Relaxed structures: P63/mmc LiO(11-20) on F-43m GaP(110)

1 cell of LiO(11-20) on 2 of GaP(110), with [1-100] along [001]; the film is strained by +1.6% and +1.2% in the plane and −0.3% along its normal. The learned potential PET-MAD placed the film on the substrate, for up to three pairs of terminations. DFT then relaxed up to 6 Å on each side of the interface, with the rest of the substrate held and the rest of the film rigid, and the same atoms of each slab alone.

The interface (20 Ga, 44 Li, 44 O and 20 P atoms), relaxed in r2SCAN+rVV10:
128
Lattice="0 5.4344 0 -7.6854 0 0 0 0 48" pbc="T T F"
P -3.849 1.202 6.522
P -0.006 1.202 6.522
Ga -5.77 2.338 7.122
Ga -1.927 2.338 7.122
Ga -3.843 0.001 8.572
Ga -0.001 0.001 8.572
P -5.766 4.078 8.657
P -1.924 4.078 8.657
P -3.843 1.336 10.549
P -0.001 1.336 10.549
Ga -5.763 2.704 10.586
Ga -1.92 2.704 10.586
Ga -3.843 0 12.485
Ga 0 0 12.485
P -5.764 4.076 12.485
P -1.921 4.076 12.485
P -3.843 1.359 14.406
P 0 1.359 14.406
Ga -5.764 2.717 14.406
Ga -1.921 2.717 14.406
Ga -3.843 0 16.328
Ga 0 0 16.328
P -5.764 4.076 16.328
P -1.921 4.076 16.328
P -3.843 1.359 18.249
P 0 1.359 18.249
Ga -5.764 2.717 18.249
Ga -1.921 2.717 18.249
P -1.904 4.103 20.14
Ga -3.861 5.41 20.136
Ga -7.655 0.016 20.192
P -5.77 4.043 20.199
P -3.821 1.407 22.017
Ga -1.881 2.716 22.017
P -7.681 1.353 22.158
Ga -5.771 2.733 22.188
Ga -3.738 5.185 23.585
P -1.922 3.837 24.032
Ga -0.081 5.269 23.983
P -5.719 4.122 24.108
O -0.396 0.355 25.877
Li -1.314 2.041 25.956
Li -5.084 0.153 26.159
O -1.872 0.294 26.16
O -4.276 1.825 26.195
Li -3.341 3.514 26.167
O -5.774 1.818 26.315
Li -6.704 3.441 26.27
O -0.443 2.853 27.55
Li -1.208 4.656 27.547
Li -6.961 0.99 27.58
Li -3.074 1.015 27.591
O -1.967 2.872 27.605
O -5.792 4.542 27.648
O -4.266 4.551 27.604
Li -4.994 2.731 27.747
O -0.407 0.109 29.119
Li -1.175 1.912 29.135
Li -5.013 0.074 29.16
O -1.936 0.093 29.173
O -4.239 1.866 29.233
Li -6.938 3.719 29.179
Li -3.064 3.735 29.192
O -5.775 1.853 29.252
Li -6.925 0.994 30.716
Li -3.082 0.992 30.717
Li -5.004 2.802 30.717
O -1.927 2.776 30.715
O -0.396 2.858 30.716
O -5.769 4.567 30.715
Li -1.16 4.625 30.716
O -4.237 4.652 30.719
Li -5.004 0.085 32.263
O -1.927 0.058 32.261
O -0.396 0.141 32.262
O -5.769 1.85 32.261
O -4.237 1.934 32.265
Li -1.16 1.908 32.262
Li -6.925 3.711 32.262
Li -3.082 3.71 32.263
Li -6.925 0.994 33.807
Li -3.082 0.992 33.808
Li -5.004 2.802 33.809
O -1.927 2.776 33.807
O -0.396 2.858 33.808
O -5.769 4.567 33.807
Li -1.16 4.625 33.808
O -4.237 4.652 33.811
Li -5.004 0.085 35.355
O -1.927 0.058 35.353
O -0.396 0.141 35.354
O -5.769 1.85 35.352
O -4.237 1.934 35.357
Li -1.16 1.908 35.354
Li -6.925 3.711 35.353
Li -3.082 3.71 35.354
Li -6.925 0.994 36.899
Li -3.082 0.992 36.9
Li -5.004 2.802 36.901
O -1.927 2.776 36.898
O -0.396 2.858 36.9
O -5.769 4.567 36.898
Li -1.16 4.625 36.9
O -4.237 4.652 36.903
Li -5.007 0.132 38.444
O -1.927 0.051 38.419
O -0.393 0.069 38.422
O -5.769 1.922 38.419
O -4.233 1.941 38.423
Li -1.161 1.86 38.444
Li -6.928 3.71 38.378
Li -3.086 3.712 38.356
Li -5.005 2.899 39.928
Li -1.165 4.525 39.928
Li -6.929 0.99 40.011
Li -3.086 0.996 40.006
O -1.92 2.687 40.043
O -0.398 2.688 40.048
O -5.768 4.736 40.045
O -4.245 4.738 40.046
Li -6.927 3.713 41.308
Li -3.085 3.711 41.304
Li -5.001 0.459 41.51
Li -1.16 1.531 41.508
O -5.766 2.126 41.459
O -4.239 2.127 41.46
O -1.925 5.297 41.458
O -0.399 5.297 41.463

The strained slab of P63/mmc LiO(11-20) alone (44 Li and 44 O atoms), relaxed in r2SCAN+rVV10:
88
Lattice="0 5.4344 0 -7.6854 0 0 0 0 28.8" pbc="T T F"
Li -4.99 0.449 6.669
Li -1.153 1.55 6.668
O -5.758 2.116 6.744
O -4.226 2.117 6.747
O -1.918 5.317 6.745
O -0.386 5.317 6.744
Li -6.915 3.716 6.882
Li -3.072 3.717 6.889
Li -6.916 0.999 8.151
Li -3.072 1 8.158
O -1.912 2.693 8.152
O -0.385 2.695 8.15
O -5.758 4.738 8.15
O -4.232 4.741 8.154
Li -4.993 2.897 8.266
Li -1.152 4.537 8.266
Li -4.995 0.141 9.748
Li -1.151 1.859 9.748
O -1.919 0.054 9.791
O -0.385 0.071 9.791
O -5.76 1.929 9.791
O -4.225 1.946 9.792
Li -6.915 3.716 9.794
Li -3.073 3.718 9.817
Li -6.915 0.999 11.307
Li -3.073 0.997 11.308
Li -4.994 2.807 11.309
O -1.918 2.78 11.307
O -0.386 2.863 11.308
O -5.759 4.572 11.307
Li -1.15 4.63 11.308
O -4.227 4.657 11.311
Li -4.994 0.09 12.855
O -1.918 0.063 12.853
O -0.386 0.146 12.854
O -5.759 1.855 12.852
O -4.227 1.939 12.857
Li -1.15 1.913 12.854
Li -6.915 3.716 12.853
Li -3.073 3.715 12.854
Li -6.915 0.999 14.399
Li -3.073 0.997 14.4
Li -4.994 2.807 14.401
O -1.918 2.78 14.399
O -0.386 2.863 14.4
O -5.759 4.572 14.398
Li -1.15 4.63 14.4
O -4.227 4.657 14.403
Li -4.994 0.09 15.947
O -1.918 0.063 15.944
O -0.386 0.146 15.946
O -5.759 1.855 15.944
O -4.227 1.939 15.949
Li -1.15 1.913 15.946
Li -6.915 3.716 15.945
Li -3.073 3.715 15.946
Li -6.915 0.999 17.491
Li -3.073 0.997 17.492
Li -4.994 2.807 17.492
O -1.918 2.78 17.49
O -0.386 2.863 17.491
O -5.759 4.572 17.49
Li -1.15 4.63 17.491
O -4.227 4.657 17.495
Li -3.077 3.717 18.948
Li -4.997 0.137 19.036
O -1.917 0.056 19.01
O -0.384 0.074 19.014
O -5.76 1.927 19.011
O -4.224 1.946 19.015
Li -1.151 1.865 19.036
Li -6.918 3.715 18.97
Li -4.995 2.904 20.52
Li -1.155 4.53 20.52
Li -6.919 0.995 20.602
Li -3.077 1.001 20.598
O -1.911 2.692 20.634
O -0.388 2.693 20.64
O -5.758 4.74 20.637
O -4.236 4.743 20.638
Li -6.917 3.718 21.9
Li -3.075 3.716 21.896
O -1.916 5.302 22.049
Li -4.992 0.464 22.102
Li -1.151 1.536 22.1
O -5.756 2.131 22.051
O -4.23 2.132 22.052
O -0.389 5.302 22.054
